Relaxed structures from a DFT study of these cases:
- a 2-atom Pt cluster on TiN(111), with a full layer of NH in the places of the next N
- a single Pt adatom on TiN(111), with a full layer of NH in the places of the next N
- a 3-atom Pt cluster on TiN(111), with a full layer of NH in the places of the next N
- a 4-atom Pt cluster on TiN(111), with a full layer of NH in the places of the next N
- a 5-atom Pt cluster on TiN(111), with a full layer of NH in the places of the next N
- a 6-atom Pt cluster on TiN(111), with a full layer of NH in the places of the next N

They can include metastable forms and reference structures, such as a clean host or a free molecule. Learned potentials proposed many of the starting structures, and made any amorphous part.

A slab (H12N48O12Pt2Ti48, net moment 0.2 μB), relaxed in r2SCAN+rVV10 with the first 48 atoms held:
122
Lattice="10.3475 0 0 -5.1737 8.9612 0 0 0 28.9" pbc="T T F"
O 1.725 0 2
O 6.898 0 2
O -0.862 1.494 2
O 4.311 1.494 2
O 1.725 2.987 2
O 6.898 2.987 2
O -0.862 4.481 2
O 4.311 4.481 2
O -3.449 5.974 2
O 1.725 5.974 2
O -0.862 7.468 2
O 4.311 7.468 2
Ti 3.449 0 2.95
Ti 8.623 0 2.95
Ti 0.862 1.494 2.95
Ti 6.036 1.494 2.95
Ti -1.725 2.987 2.95
Ti 3.449 2.987 2.95
Ti 0.862 4.481 2.95
Ti 6.036 4.481 2.95
Ti -1.725 5.974 2.95
Ti 3.449 5.974 2.95
Ti -4.312 7.468 2.95
Ti 0.862 7.468 2.95
N 0 0 4.17
N 5.174 0 4.17
N 2.587 1.494 4.17
N 7.761 1.494 4.17
N 0 2.987 4.17
N 5.174 2.987 4.17
N -2.587 4.481 4.17
N 2.587 4.481 4.17
N 0 5.974 4.17
N 5.174 5.974 4.17
N -2.587 7.468 4.17
N 2.587 7.468 4.17
Ti 1.725 0 5.389
Ti 6.898 0 5.389
Ti -0.862 1.494 5.389
Ti 4.311 1.494 5.389
Ti 1.725 2.987 5.389
Ti 6.898 2.987 5.389
Ti -0.862 4.481 5.389
Ti 4.311 4.481 5.389
Ti -3.449 5.974 5.389
Ti 1.725 5.974 5.389
Ti -0.862 7.468 5.389
Ti 4.311 7.468 5.389
N 3.451 0.005 6.607
N 0.862 1.494 6.609
N 6.037 1.491 6.605
N 3.447 2.99 6.607
N 8.621 2.984 6.602
N 0.861 4.48 6.608
N 6.035 4.481 6.602
N -1.727 5.977 6.601
N 3.447 5.971 6.608
N -4.311 7.47 6.605
N 0.863 7.466 6.608
N 3.451 8.957 6.608
Ti 0.004 0.001 7.822
Ti 2.585 1.5 7.818
Ti 7.767 1.482 7.812
Ti -0.013 2.985 7.817
Ti 5.173 2.984 7.797
Ti -2.583 4.48 7.799
Ti 2.576 4.48 7.825
Ti -0.012 5.976 7.815
Ti 5.173 5.976 7.798
Ti -2.581 7.479 7.812
Ti 2.585 7.46 7.819
Ti 0.003 8.957 7.821
N 6.898 0.005 9.048
N 4.304 1.489 9.042
N 6.898 2.99 9.018
N -0.857 4.48 9.043
N 4.304 4.481 9.032
N 6.897 5.971 9.018
N -0.864 7.465 9.049
N 4.305 7.472 9.045
N -3.451 8.955 9.049
N -0.864 1.496 9.051
N 1.735 2.985 9.05
N 1.736 5.975 9.051
Ti 8.608 0.033 10.308
Ti 0.865 1.495 10.286
Ti 6.018 1.509 10.286
Ti -1.725 3.005 10.284
Ti 3.491 2.975 10.33
Ti 0.884 4.481 10.29
Ti 6.024 4.477 10.277
Ti -1.723 5.956 10.275
Ti 3.493 5.984 10.333
Ti 6.018 7.449 10.292
Ti 0.864 7.465 10.286
Ti -1.738 8.928 10.304
N -0.002 0.006 11.342
N 2.586 1.487 11.349
N 7.749 1.513 11.348
N 0.005 2.991 11.339
N 5.188 2.984 11.305
N 2.595 4.48 11.35
N 7.758 4.482 11.321
N 0.004 5.97 11.338
N 5.19 5.974 11.311
N -2.596 7.447 11.347
N 2.586 7.474 11.35
N -0.003 8.956 11.341
H 7.638 1.729 12.348
H 7.56 4.511 12.344
H -2.681 7.241 12.349
H 5.173 0.036 12.356
H 2.62 1.498 12.364
H -0.051 3.005 12.354
H 2.684 4.478 12.363
H -0.053 5.957 12.352
H 2.615 7.466 12.365
H 5.171 8.931 12.357
H 5.434 3.08 12.457
H 5.443 5.834 12.455
Pt 6.125 3.212 14.086
Pt 6.168 5.618 14.07

A slab (H12N48O12Pt2Ti48), relaxed in r2SCAN+rVV10 with the first 48 atoms held:
122
Lattice="10.3475 0 0 -5.1737 8.9612 0 0 0 28.9" pbc="T T F"
O 1.725 0 2
O 6.898 0 2
O -0.862 1.494 2
O 4.311 1.494 2
O 1.725 2.987 2
O 6.898 2.987 2
O -0.862 4.481 2
O 4.311 4.481 2
O -3.449 5.974 2
O 1.725 5.974 2
O -0.862 7.468 2
O 4.311 7.468 2
Ti 3.449 0 2.95
Ti 8.623 0 2.95
Ti 0.862 1.494 2.95
Ti 6.036 1.494 2.95
Ti -1.725 2.987 2.95
Ti 3.449 2.987 2.95
Ti 0.862 4.481 2.95
Ti 6.036 4.481 2.95
Ti -1.725 5.974 2.95
Ti 3.449 5.974 2.95
Ti -4.312 7.468 2.95
Ti 0.862 7.468 2.95
N 0 0 4.17
N 5.174 0 4.17
N 2.587 1.494 4.17
N 7.761 1.494 4.17
N 0 2.987 4.17
N 5.174 2.987 4.17
N -2.587 4.481 4.17
N 2.587 4.481 4.17
N 0 5.974 4.17
N 5.174 5.974 4.17
N -2.587 7.468 4.17
N 2.587 7.468 4.17
Ti 1.725 0 5.389
Ti 6.898 0 5.389
Ti -0.862 1.494 5.389
Ti 4.311 1.494 5.389
Ti 1.725 2.987 5.389
Ti 6.898 2.987 5.389
Ti -0.862 4.481 5.389
Ti 4.311 4.481 5.389
Ti -3.449 5.974 5.389
Ti 1.725 5.974 5.389
Ti -0.862 7.468 5.389
Ti 4.311 7.468 5.389
N 3.445 0 6.609
N 8.623 0 6.604
N 0.86 1.495 6.606
N 6.033 1.491 6.604
N -1.721 2.988 6.604
N 3.447 2.986 6.607
N 0.865 4.484 6.609
N 6.039 4.476 6.604
N -1.722 5.976 6.607
N 3.451 5.975 6.604
N 0.862 7.471 6.606
N 6.035 7.466 6.604
Ti 2.576 1.498 7.82
Ti 7.758 1.497 7.794
Ti 0.007 2.995 7.818
Ti 5.168 2.983 7.814
Ti -2.581 4.482 7.812
Ti 2.595 4.486 7.818
Ti 0.002 5.985 7.822
Ti 5.182 5.96 7.809
Ti -2.594 7.462 7.819
Ti 2.586 7.462 7.807
Ti -5.169 8.959 7.806
Ti -0.012 8.959 7.818
N 1.73 0.004 9.049
N -0.857 1.493 9.025
N 4.317 1.494 9.044
N 6.894 2.995 9.029
N -0.866 4.476 9.044
N 4.307 4.485 9.046
N -3.451 5.98 9.046
N 1.719 5.971 9.05
N 4.31 7.469 9.021
N 1.723 8.956 9.026
N 1.719 2.976 9.054
N -0.851 7.467 9.054
Ti 8.61 0.024 10.291
Ti 0.851 1.457 10.339
Ti 6.065 1.502 10.29
Ti 3.454 2.985 10.288
Ti 8.599 2.967 10.288
Ti 0.855 4.456 10.292
Ti 6.025 4.498 10.28
Ti -1.728 5.968 10.288
Ti 3.432 5.991 10.287
Ti -4.322 7.492 10.291
Ti 0.895 7.458 10.335
Ti -1.702 8.954 10.291
N 5.183 0.006 11.347
N 2.596 1.49 11.348
N 7.755 1.504 11.283
N -0.011 2.983 11.347
N 5.176 2.992 11.341
N 2.587 4.476 11.339
N 7.755 4.481 11.341
N -0.003 5.964 11.348
N 5.165 5.988 11.343
N -2.584 7.466 11.339
N 2.598 7.47 11.33
N 5.165 8.952 11.326
H 5.315 0.057 12.357
H 2.576 1.472 12.364
H -0.127 2.887 12.356
H 5.235 2.946 12.356
H 7.769 4.404 12.355
H 2.589 4.519 12.354
H 0.021 5.971 12.363
H 5.141 6.025 12.361
H -2.623 7.487 12.354
H 2.884 7.64 12.393
H 4.872 8.785 12.413
H 7.791 1.46 12.487
Pt 3.933 8.208 13.942
Pt 7.901 1.322 14.205

A slab (H12N48O12Pt2Ti48, net moment 1 μB), relaxed in r2SCAN+rVV10 with the first 48 atoms held:
122
Lattice="10.3475 0 0 -5.1737 8.9612 0 0 0 28.9" pbc="T T F"
O 1.725 0 2
O 6.898 0 2
O -0.862 1.494 2
O 4.311 1.494 2
O 1.725 2.987 2
O 6.898 2.987 2
O -0.862 4.481 2
O 4.311 4.481 2
O -3.449 5.974 2
O 1.725 5.974 2
O -0.862 7.468 2
O 4.311 7.468 2
Ti 3.449 0 2.95
Ti 8.623 0 2.95
Ti 0.862 1.494 2.95
Ti 6.036 1.494 2.95
Ti -1.725 2.987 2.95
Ti 3.449 2.987 2.95
Ti 0.862 4.481 2.95
Ti 6.036 4.481 2.95
Ti -1.725 5.974 2.95
Ti 3.449 5.974 2.95
Ti -4.312 7.468 2.95
Ti 0.862 7.468 2.95
N 0 0 4.17
N 5.174 0 4.17
N 2.587 1.494 4.17
N 7.761 1.494 4.17
N 0 2.987 4.17
N 5.174 2.987 4.17
N -2.587 4.481 4.17
N 2.587 4.481 4.17
N 0 5.974 4.17
N 5.174 5.974 4.17
N -2.587 7.468 4.17
N 2.587 7.468 4.17
Ti 1.725 0 5.389
Ti 6.898 0 5.389
Ti -0.862 1.494 5.389
Ti 4.311 1.494 5.389
Ti 1.725 2.987 5.389
Ti 6.898 2.987 5.389
Ti -0.862 4.481 5.389
Ti 4.311 4.481 5.389
Ti -3.449 5.974 5.389
Ti 1.725 5.974 5.389
Ti -0.862 7.468 5.389
Ti 4.311 7.468 5.389
N 3.449 0.003 6.606
N 0.862 1.492 6.607
N 6.036 1.494 6.603
N 3.446 2.988 6.607
N 8.622 2.987 6.602
N 0.861 4.481 6.606
N 6.035 4.482 6.603
N -1.723 5.977 6.605
N 3.449 5.972 6.608
N -4.31 7.467 6.607
N 0.864 7.467 6.606
N 3.451 8.958 6.604
Ti 5.176 0.001 7.81
Ti 2.582 1.494 7.829
Ti 7.765 1.486 7.806
Ti -0.005 2.986 7.809
Ti 5.17 2.989 7.809
Ti -2.586 4.484 7.806
Ti 2.575 4.479 7.823
Ti 0.004 5.98 7.823
Ti 5.174 5.975 7.817
Ti -2.581 7.476 7.82
Ti 2.591 7.465 7.824
Ti 5.174 8.955 7.825
N 6.897 0.002 9.04
N -0.863 1.496 9.041
N 4.308 1.492 9.041
N 6.9 2.987 9.019
N -0.858 4.482 9.036
N 4.314 4.481 9.043
N 6.895 5.973 9.039
N -0.865 7.465 9.048
N 1.724 0 9.053
N 1.73 2.988 9.052
N 1.726 5.974 9.052
N 4.31 7.471 9.053
Ti 8.612 0.018 10.298
Ti 0.869 1.504 10.289
Ti 6.032 1.5 10.261
Ti 3.486 2.989 10.316
Ti 8.615 2.993 10.266
Ti 0.87 4.474 10.291
Ti 6.045 4.477 10.304
Ti -1.738 5.95 10.295
Ti 3.451 5.988 10.286
Ti 0.853 7.462 10.284
Ti 6.028 7.479 10.288
Ti -1.722 8.952 10.29
N -0.002 0.007 11.347
N 5.176 0 11.341
N 2.592 1.493 11.349
N 7.756 1.501 11.333
N -0.003 2.989 11.343
N 5.186 2.984 11.317
N 2.593 4.483 11.347
N 7.759 4.473 11.31
N -0.003 5.968 11.347
N 5.176 5.976 11.346
N -2.588 7.463 11.345
N 2.583 7.473 11.347
H 7.649 1.644 12.345
H 10.317 0.025 12.362
H 5.241 0.079 12.354
H 2.598 1.502 12.364
H 5.408 2.938 12.404
H -0.153 2.99 12.352
H 7.786 4.343 12.407
H 2.625 4.474 12.362
H 5.23 5.888 12.358
H -0.035 5.958 12.363
H -2.596 7.406 12.36
H 2.579 7.501 12.362
Pt 5.955 2.617 14.209
Pt 7.95 3.893 14.265

A slab (H12N48O12Pt2Ti48, net moment 1 μB), relaxed in RPBE with the first 48 atoms held:
122
Lattice="10.3475 0 0 -5.1737 8.9612 0 0 0 28.9" pbc="T T F"
O 1.725 0 2
O 6.898 0 2
O -0.862 1.494 2
O 4.311 1.494 2
O 1.725 2.987 2
O 6.898 2.987 2
O -0.862 4.481 2
O 4.311 4.481 2
O -3.449 5.974 2
O 1.725 5.974 2
O -0.862 7.468 2
O 4.311 7.468 2
Ti 3.449 0 2.95
Ti 8.623 0 2.95
Ti 0.862 1.494 2.95
Ti 6.036 1.494 2.95
Ti -1.725 2.987 2.95
Ti 3.449 2.987 2.95
Ti 0.862 4.481 2.95
Ti 6.036 4.481 2.95
Ti -1.725 5.974 2.95
Ti 3.449 5.974 2.95
Ti -4.312 7.468 2.95
Ti 0.862 7.468 2.95
N 0 0 4.17
N 5.174 0 4.17
N 2.587 1.494 4.17
N 7.761 1.494 4.17
N 0 2.987 4.17
N 5.174 2.987 4.17
N -2.587 4.481 4.17
N 2.587 4.481 4.17
N 0 5.974 4.17
N 5.174 5.974 4.17
N -2.587 7.468 4.17
N 2.587 7.468 4.17
Ti 1.725 0 5.389
Ti 6.898 0 5.389
Ti -0.862 1.494 5.389
Ti 4.311 1.494 5.389
Ti 1.725 2.987 5.389
Ti 6.898 2.987 5.389
Ti -0.862 4.481 5.389
Ti 4.311 4.481 5.389
Ti -3.449 5.974 5.389
Ti 1.725 5.974 5.389
Ti -0.862 7.468 5.389
Ti 4.311 7.468 5.389
N 3.448 0 6.641
N 8.623 0 6.636
N 0.861 1.495 6.639
N 6.034 1.493 6.638
N -1.723 2.988 6.638
N 3.448 2.987 6.641
N 0.863 4.482 6.641
N 6.037 4.478 6.638
N -1.723 5.975 6.641
N 3.45 5.974 6.637
N -4.311 7.467 6.638
N 0.862 7.469 6.638
Ti 0.003 -0.001 7.867
Ti 5.17 0 7.878
Ti 2.581 1.496 7.88
Ti 7.759 1.495 7.862
Ti 0.002 2.99 7.878
Ti 5.17 2.986 7.879
Ti -2.584 4.482 7.877
Ti 2.591 4.484 7.881
Ti 0.002 5.981 7.881
Ti 5.178 5.967 7.87
Ti -2.59 7.465 7.882
Ti 2.585 7.464 7.867
N 1.727 0.003 9.124
N -0.859 1.494 9.108
N 4.316 1.494 9.122
N 1.722 2.981 9.127
N 6.896 2.991 9.115
N -0.865 4.477 9.122
N 4.31 4.482 9.122
N -3.451 5.977 9.122
N 1.721 5.973 9.125
N -0.856 7.467 9.127
N 4.31 7.469 9.102
N 1.723 8.959 9.109
Ti 8.616 0.014 10.362
Ti 0.856 1.471 10.407
Ti 6.056 1.5 10.384
Ti 3.45 2.985 10.382
Ti 8.607 2.973 10.384
Ti 0.857 4.464 10.383
Ti 6.026 4.496 10.38
Ti -1.725 5.972 10.382
Ti 3.439 5.981 10.371
Ti -4.316 7.481 10.375
Ti 0.88 7.461 10.402
Ti -1.708 8.957 10.383
N 7.759 1.497 11.444
N 5.181 0.002 11.469
N 2.593 1.491 11.47
N -0.006 2.982 11.468
N 5.173 2.992 11.466
N 2.586 4.476 11.463
N 7.757 4.484 11.465
N -0.001 5.968 11.469
N 5.166 5.986 11.464
N -2.583 7.467 11.463
N 2.595 7.469 11.462
N 5.168 8.954 11.46
H 5.272 0.025 12.487
H 7.811 1.415 12.547
H 2.568 1.475 12.49
H -0.074 2.913 12.486
H 5.197 2.97 12.486
H 7.766 4.445 12.486
H 2.586 4.511 12.483
H 0.022 5.978 12.49
H 5.118 6.062 12.483
H -2.614 7.485 12.483
H 2.776 7.594 12.483
H 4.97 8.856 12.498
Pt 7.899 1.262 14.534
Pt 4.093 8.249 14.527

A slab (H12N48O12Pt2Ti48, net moment 0.3 μB), relaxed in PBEsol with the first 48 atoms held:
122
Lattice="10.3475 0 0 -5.1737 8.9612 0 0 0 28.9" pbc="T T F"
O 1.725 0 2
O 6.898 0 2
O -0.862 1.494 2
O 4.311 1.494 2
O 1.725 2.987 2
O 6.898 2.987 2
O -0.862 4.481 2
O 4.311 4.481 2
O -3.449 5.974 2
O 1.725 5.974 2
O -0.862 7.468 2
O 4.311 7.468 2
Ti 3.449 0 2.95
Ti 8.623 0 2.95
Ti 0.862 1.494 2.95
Ti 6.036 1.494 2.95
Ti -1.725 2.987 2.95
Ti 3.449 2.987 2.95
Ti 0.862 4.481 2.95
Ti 6.036 4.481 2.95
Ti -1.725 5.974 2.95
Ti 3.449 5.974 2.95
Ti -4.312 7.468 2.95
Ti 0.862 7.468 2.95
N 0 0 4.17
N 5.174 0 4.17
N 2.587 1.494 4.17
N 7.761 1.494 4.17
N 0 2.987 4.17
N 5.174 2.987 4.17
N -2.587 4.481 4.17
N 2.587 4.481 4.17
N 0 5.974 4.17
N 5.174 5.974 4.17
N -2.587 7.468 4.17
N 2.587 7.468 4.17
Ti 1.725 0 5.389
Ti 6.898 0 5.389
Ti -0.862 1.494 5.389
Ti 4.311 1.494 5.389
Ti 1.725 2.987 5.389
Ti 6.898 2.987 5.389
Ti -0.862 4.481 5.389
Ti 4.311 4.481 5.389
Ti -3.449 5.974 5.389
Ti 1.725 5.974 5.389
Ti -0.862 7.468 5.389
Ti 4.311 7.468 5.389
N 3.446 0 6.593
N 8.623 0 6.589
N 0.861 1.495 6.591
N 6.033 1.492 6.59
N -1.722 2.989 6.59
N 3.447 2.986 6.592
N 0.864 4.483 6.593
N 6.038 4.478 6.589
N -1.722 5.976 6.592
N 3.451 5.974 6.59
N -4.312 7.466 6.59
N 0.862 7.47 6.591
Ti 2.579 1.497 7.799
Ti 7.759 1.497 7.776
Ti 0.005 2.993 7.796
Ti 5.17 2.985 7.793
Ti -2.582 4.482 7.792
Ti 2.593 4.485 7.797
Ti 0.002 5.983 7.799
Ti 5.181 5.963 7.788
Ti -2.593 7.465 7.797
Ti 2.586 7.464 7.786
Ti -5.169 8.96 7.786
Ti -0.007 8.96 7.796
N 1.73 0.004 9.015
N -0.859 1.492 8.995
N 4.317 1.494 9.011
N 1.719 2.977 9.021
N 6.894 2.994 8.999
N -0.865 4.476 9.011
N 4.308 4.486 9.014
N -3.452 5.981 9.013
N 1.719 5.972 9.016
N -0.85 7.468 9.021
N 4.31 7.471 8.989
N 1.725 8.957 8.995
Ti 8.611 0.023 10.239
Ti 6.063 1.504 10.24
Ti 3.454 2.986 10.241
Ti 8.601 2.97 10.237
Ti 0.854 4.457 10.248
Ti 6.026 4.499 10.236
Ti -1.726 5.971 10.241
Ti 3.432 5.992 10.239
Ti -4.319 7.493 10.241
Ti -1.7 8.956 10.246
Ti 0.852 1.46 10.284
Ti 0.896 7.46 10.283
N 5.183 0.007 11.303
N 2.598 1.491 11.302
N 7.755 1.505 11.252
N -0.011 2.983 11.304
N 5.174 2.994 11.297
N 2.586 4.475 11.294
N 7.755 4.484 11.296
N -0.004 5.963 11.302
N 5.165 5.989 11.3
N -2.581 7.466 11.294
N 2.596 7.468 11.289
N 5.169 8.953 11.286
H 5.334 0.057 12.319
H 2.573 1.472 12.326
H -0.139 2.869 12.319
H 5.233 2.944 12.319
H 7.771 4.405 12.318
H 2.585 4.518 12.318
H 0.024 5.973 12.326
H 5.132 6.044 12.325
H -2.62 7.489 12.317
H 7.807 1.437 12.431
H 2.886 7.662 12.361
H 4.859 8.799 12.37
Pt 3.915 8.202 13.901
Pt 7.916 1.316 14.189

A slab (H12N48O12Pt2Ti48, net moment 1.2 μB), relaxed in RPBE with the first 48 atoms held:
122
Lattice="10.3475 0 0 -5.1737 8.9612 0 0 0 28.9" pbc="T T F"
O 1.725 0 2
O 6.898 0 2
O -0.862 1.494 2
O 4.311 1.494 2
O 1.725 2.987 2
O 6.898 2.987 2
O -0.862 4.481 2
O 4.311 4.481 2
O -3.449 5.974 2
O 1.725 5.974 2
O -0.862 7.468 2
O 4.311 7.468 2
Ti 3.449 0 2.95
Ti 8.623 0 2.95
Ti 0.862 1.494 2.95
Ti 6.036 1.494 2.95
Ti -1.725 2.987 2.95
Ti 3.449 2.987 2.95
Ti 0.862 4.481 2.95
Ti 6.036 4.481 2.95
Ti -1.725 5.974 2.95
Ti 3.449 5.974 2.95
Ti -4.312 7.468 2.95
Ti 0.862 7.468 2.95
N 0 0 4.17
N 5.174 0 4.17
N 2.587 1.494 4.17
N 7.761 1.494 4.17
N 0 2.987 4.17
N 5.174 2.987 4.17
N -2.587 4.481 4.17
N 2.587 4.481 4.17
N 0 5.974 4.17
N 5.174 5.974 4.17
N -2.587 7.468 4.17
N 2.587 7.468 4.17
Ti 1.725 0 5.389
Ti 6.898 0 5.389
Ti -0.862 1.494 5.389
Ti 4.311 1.494 5.389
Ti 1.725 2.987 5.389
Ti 6.898 2.987 5.389
Ti -0.862 4.481 5.389
Ti 4.311 4.481 5.389
Ti -3.449 5.974 5.389
Ti 1.725 5.974 5.389
Ti -0.862 7.468 5.389
Ti 4.311 7.468 5.389
N 3.45 0 6.642
N 0.862 1.495 6.635
N 6.036 1.489 6.641
N -1.723 2.989 6.632
N 3.449 2.987 6.635
N 0.863 4.485 6.641
N 6.038 4.481 6.635
N -1.721 5.978 6.641
N 3.448 5.975 6.643
N -4.311 7.468 6.635
N 0.861 7.466 6.642
N 3.445 8.959 6.642
Ti 2.585 1.501 7.877
Ti 7.77 1.512 7.859
Ti -0.006 2.992 7.876
Ti 5.171 2.987 7.87
Ti -2.58 4.478 7.876
Ti 2.593 4.472 7.868
Ti 0.006 5.984 7.896
Ti 5.181 5.977 7.877
Ti -2.597 7.469 7.87
Ti 2.572 7.468 7.895
Ti 0.007 8.949 7.895
Ti -5.173 8.959 7.871
N 4.309 1.498 9.108
N 9.481 1.494 9.113
N 1.726 2.989 9.115
N 6.9 2.985 9.113
N -0.864 4.477 9.116
N 4.312 4.479 9.114
N -3.449 5.977 9.115
N 1.71 5.995 9.145
N -0.837 7.466 9.145
N 4.318 7.468 9.108
N 1.711 8.939 9.136
N -3.451 8.96 9.116
Ti 8.619 0.003 10.345
Ti 6.04 1.493 10.348
Ti 0.875 4.455 10.331
Ti -1.751 5.972 10.328
Ti 3.454 5.968 10.349
Ti 3.441 0.001 10.352
Ti 0.861 1.493 10.367
Ti -1.725 2.986 10.389
Ti 3.453 2.993 10.393
Ti 6.038 4.48 10.367
Ti -4.308 7.474 10.399
Ti 0.841 7.434 10.626
N 0 0.003 11.462
N 5.134 0.074 11.467
N 2.582 1.499 11.457
N 7.759 1.49 11.455
N -0.002 2.98 11.464
N 5.177 2.991 11.46
N 2.596 4.475 11.453
N 7.756 4.475 11.464
N 5.18 5.972 11.458
N -2.593 7.472 11.454
N 2.668 7.47 11.463
N -0.047 5.891 11.58
H -0.37 5.341 12.422
H 10.291 0.008 12.482
H 5.119 0.123 12.494
H 7.723 1.427 12.475
H 2.58 1.484 12.478
H 0.027 2.962 12.486
H 5.205 2.953 12.48
H 7.723 4.492 12.485
H 2.534 4.563 12.47
H 5.157 5.961 12.478
H -2.467 7.46 12.469
H 2.717 7.484 12.49
Pt 0.515 6.877 13.394
Pt 1.153 8.086 15.343

A slab (H12N48O12Pt2Ti48, net moment 0.6 μB), relaxed in PBEsol with the first 48 atoms held:
122
Lattice="10.3475 0 0 -5.1737 8.9612 0 0 0 28.9" pbc="T T F"
O 1.725 0 2
O 6.898 0 2
O -0.862 1.494 2
O 4.311 1.494 2
O 1.725 2.987 2
O 6.898 2.987 2
O -0.862 4.481 2
O 4.311 4.481 2
O -3.449 5.974 2
O 1.725 5.974 2
O -0.862 7.468 2
O 4.311 7.468 2
Ti 3.449 0 2.95
Ti 8.623 0 2.95
Ti 0.862 1.494 2.95
Ti 6.036 1.494 2.95
Ti -1.725 2.987 2.95
Ti 3.449 2.987 2.95
Ti 0.862 4.481 2.95
Ti 6.036 4.481 2.95
Ti -1.725 5.974 2.95
Ti 3.449 5.974 2.95
Ti -4.312 7.468 2.95
Ti 0.862 7.468 2.95
N 0 0 4.17
N 5.174 0 4.17
N 2.587 1.494 4.17
N 7.761 1.494 4.17
N 0 2.987 4.17
N 5.174 2.987 4.17
N -2.587 4.481 4.17
N 2.587 4.481 4.17
N 0 5.974 4.17
N 5.174 5.974 4.17
N -2.587 7.468 4.17
N 2.587 7.468 4.17
Ti 1.725 0 5.389
Ti 6.898 0 5.389
Ti -0.862 1.494 5.389
Ti 4.311 1.494 5.389
Ti 1.725 2.987 5.389
Ti 6.898 2.987 5.389
Ti -0.862 4.481 5.389
Ti 4.311 4.481 5.389
Ti -3.449 5.974 5.389
Ti 1.725 5.974 5.389
Ti -0.862 7.468 5.389
Ti 4.311 7.468 5.389
N 0.861 1.495 6.589
N 6.036 1.489 6.59
N -1.723 2.99 6.586
N 3.448 2.988 6.589
N 0.862 4.484 6.594
N 6.039 4.483 6.588
N -1.721 5.977 6.594
N 3.449 5.975 6.594
N -4.309 7.467 6.591
N 0.861 7.465 6.593
N -1.724 8.96 6.593
N 3.445 8.958 6.591
Ti 10.343 -0.001 7.785
Ti 2.585 1.494 7.792
Ti 7.769 1.509 7.773
Ti -0.005 2.991 7.801
Ti 5.174 2.99 7.78
Ti -2.58 4.483 7.8
Ti 2.592 4.473 7.791
Ti 0.008 5.987 7.806
Ti 5.175 5.975 7.799
Ti -2.593 7.47 7.796
Ti 2.572 7.467 7.804
Ti 0.006 8.947 7.8
N 1.729 -0.001 9.009
N 4.306 1.5 8.988
N 9.481 1.495 9.006
N 1.729 2.986 9.006
N 6.902 2.988 9.001
N -0.87 4.469 9.01
N 4.309 4.483 9.01
N -3.45 5.976 9.011
N 1.709 5.998 9.033
N -0.835 7.465 9.037
N 4.317 7.468 8.999
N 1.711 8.935 9.01
Ti 3.47 0.011 10.24
Ti 0.871 1.489 10.233
Ti 6.034 1.493 10.181
Ti 0.85 4.459 10.193
Ti 6.029 4.479 10.237
Ti -1.741 5.948 10.204
Ti 3.445 5.99 10.232
Ti 3.452 8.959 10.198
Ti 8.603 2.945 10.28
Ti 3.442 3.016 10.252
Ti -4.285 7.472 10.259
Ti 0.835 7.445 10.457
N 0.01 0 11.285
N 5.132 0.117 11.289
N 2.585 1.507 11.292
N 7.746 1.474 11.295
N -0.004 2.966 11.296
N 5.169 2.995 11.283
N 2.584 4.486 11.289
N 7.748 4.464 11.3
N 5.182 5.977 11.291
N -2.583 7.47 11.289
N 2.683 7.481 11.304
N -0.062 5.834 11.389
H 10.282 0.008 12.307
H 5.321 0.279 12.344
H 7.537 1.206 12.293
H 2.638 1.477 12.315
H 0.01 2.95 12.321
H 5.216 2.881 12.301
H 7.74 4.471 12.325
H 2.493 4.624 12.303
H 5.145 5.986 12.315
H -2.375 7.471 12.297
H 2.655 7.619 12.339
H -0.218 5.362 12.357
Pt 0.474 7.028 12.99
Pt 1.231 8.939 14.203
